Relaxed structures: SrPdAu4

One point defect at a time was put into SrPdAu4: Au vacancy (6-fold site); Pd-on-Au antisite (8-fold site). The perfect cell has 36 atoms. Its lattice was held, and the atoms relaxed.

SrPdAu4 (P-6m2), relaxed in r2SCAN+rVV10:
{"group": "P-6m2", "cell": {"a": 5.574, "c": 4.536}, "sites": [["Au", "1c", "1/3", "2/3", 0], ["Au", "3k", 0.5012, 0.0024, 0.5], ["Pd", "1e", "2/3", "1/3", 0], ["Sr", "1a", 0, 0, 0]]}

A neutral Au vacancy (6-fold site) in SrPdAu4 (P-6m2), 36-atom cell, relaxed in r2SCAN:
{"group": "P-62m", "cell": {"a": 9.717, "c": 9.111}, "sites": [["Au", "1b", 0, 0, 0.5], ["Au", "2c", "1/3", "2/3", 0], ["Au", "2d", "1/3", "2/3", 0.5], ["Au", "6i", 0, 0.1645, 0.2438], ["Au", "12l", 0.1666, 0.4964, 0.2502], ["Pd", "3f", 0, 0.3395, 0], ["Pd", "3g", 0, 0.334, 0.5], ["Sr", "3f", 0, 0.6857, 0], ["Sr", "3g", 0, 0.6664, 0.5]]}

A neutral Au vacancy (6-fold site) in SrPdAu4 (P-6m2), 36-atom cell, relaxed in PBEsol:
{"group": "P-62m", "cell": {"a": 9.625, "c": 9.032}, "sites": [["Au", "1b", 0, 0, 0.5], ["Au", "2c", "1/3", "2/3", 0], ["Au", "2d", "1/3", "2/3", 0.5], ["Au", "6i", 0, 0.8353, 0.2438], ["Au", "12l", 0.1663, 0.6695, 0.2503], ["Pd", "3f", 0, 0.6597, 0], ["Pd", "3g", 0, 0.6669, 0.5], ["Sr", "3f", 0, 0.3149, 0], ["Sr", "3g", 0, 0.3337, 0.5]]}

A neutral Au vacancy (6-fold site) in SrPdAu4 (P-6m2), 36-atom cell, relaxed in r2SCAN+rVV10:
{"group": "P-62m", "cell": {"a": 9.654, "c": 9.071}, "sites": [["Au", "1b", 0, 0, 0.5], ["Au", "2c", "1/3", "2/3", 0], ["Au", "2d", "1/3", "2/3", 0.5], ["Au", "6i", 0, 0.8356, 0.243], ["Au", "12l", 0.1665, 0.67, 0.2504], ["Pd", "3f", 0, 0.6597, 0], ["Pd", "3g", 0, 0.6672, 0.5], ["Sr", "3f", 0, 0.3145, 0], ["Sr", "3g", 0, 0.3337, 0.5]]}

A neutral Pd-on-Au antisite (8-fold site) in SrPdAu4 (P-6m2), 36-atom cell, relaxed in r2SCAN:
{"group": "Amm2", "cell": {"a": 9.111, "b": 16.831, "c": 9.717}, "sites": [["Au", "2b", 0.5, 0, 0.1654], ["Au", "4c", 0.2487, 0, 0.3294], ["Au", "4d", 0, 0.0826, 0.9228], ["Au", "4d", 0, 0.084, 0.4136], ["Au", "4d", 0, 0.1645, 0.6656], ["Au", "4d", 0, 0.2495, 0.4178], ["Au", "4e", 0.5, 0.0826, 0.9171], ["Au", "4e", 0.5, 0.0836, 0.4175], ["Au", "4e", 0.5, 0.1663, 0.6654], ["Au", "4e", 0.5, 0.2493, 0.4173], ["Au", "8f", 0.2496, 0.1667, 0.8327], ["Pd", "2a", 0, 0, 0.1671], ["Pd", "4c", 0.2497, 0, 0.0024], ["Pd", "8f", 0.2497, 0.1667, 0.5004], ["Sr", "4c", 0.2497, 0, 0.666], ["Sr", "8f", 0.2466, 0.166, 0.1663]]}

A neutral Pd-on-Au antisite (8-fold site) in SrPdAu4 (P-6m2), 36-atom cell, relaxed in PBEsol:
{"group": "Amm2", "cell": {"a": 9.032, "b": 16.67, "c": 9.625}, "sites": [["Au", "2b", 0.5, 0, 0.8346], ["Au", "4c", 0.2488, 0, 0.6704], ["Au", "4d", 0, 0.0826, 0.0779], ["Au", "4d", 0, 0.0839, 0.586], ["Au", "4d", 0, 0.1649, 0.3344], ["Au", "4d", 0, 0.2495, 0.5824], ["Au", "4e", 0.5, 0.0826, 0.0829], ["Au", "4e", 0.5, 0.0836, 0.5826], ["Au", "4e", 0.5, 0.1665, 0.3346], ["Au", "4e", 0.5, 0.2494, 0.5828], ["Au", "8f", 0.2496, 0.1666, 0.167], ["Pd", "2a", 0, 0, 0.8332], ["Pd", "4c", 0.2496, 0, 0.9975], ["Pd", "8f", 0.2497, 0.1666, 0.4998], ["Sr", "4c", 0.2496, 0, 0.3339], ["Sr", "8f", 0.2464, 0.1661, 0.8336]]}

A neutral Pd-on-Au antisite (8-fold site) in SrPdAu4 (P-6m2), 36-atom cell, relaxed in r2SCAN+rVV10:
{"group": "Amm2", "cell": {"a": 9.071, "b": 16.722, "c": 9.654}, "sites": [["Au", "2b", 0.5, 0, 0.8346], ["Au", "4c", 0.2487, 0, 0.6704], ["Au", "4d", 0, 0.0826, 0.0775], ["Au", "4d", 0, 0.0839, 0.5862], ["Au", "4d", 0, 0.1647, 0.3343], ["Au", "4d", 0, 0.2495, 0.5823], ["Au", "4e", 0.5, 0.0827, 0.0829], ["Au", "4e", 0.5, 0.0836, 0.5826], ["Au", "4e", 0.5, 0.1665, 0.3346], ["Au", "4e", 0.5, 0.2493, 0.5828], ["Au", "8f", 0.2496, 0.1667, 0.1671], ["Pd", "2a", 0, 0, 0.833], ["Pd", "4c", 0.2496, 0, 0.9976], ["Pd", "8f", 0.2497, 0.1666, 0.4998], ["Sr", "4c", 0.2495, 0, 0.3339], ["Sr", "8f", 0.2467, 0.1661, 0.8336]]}
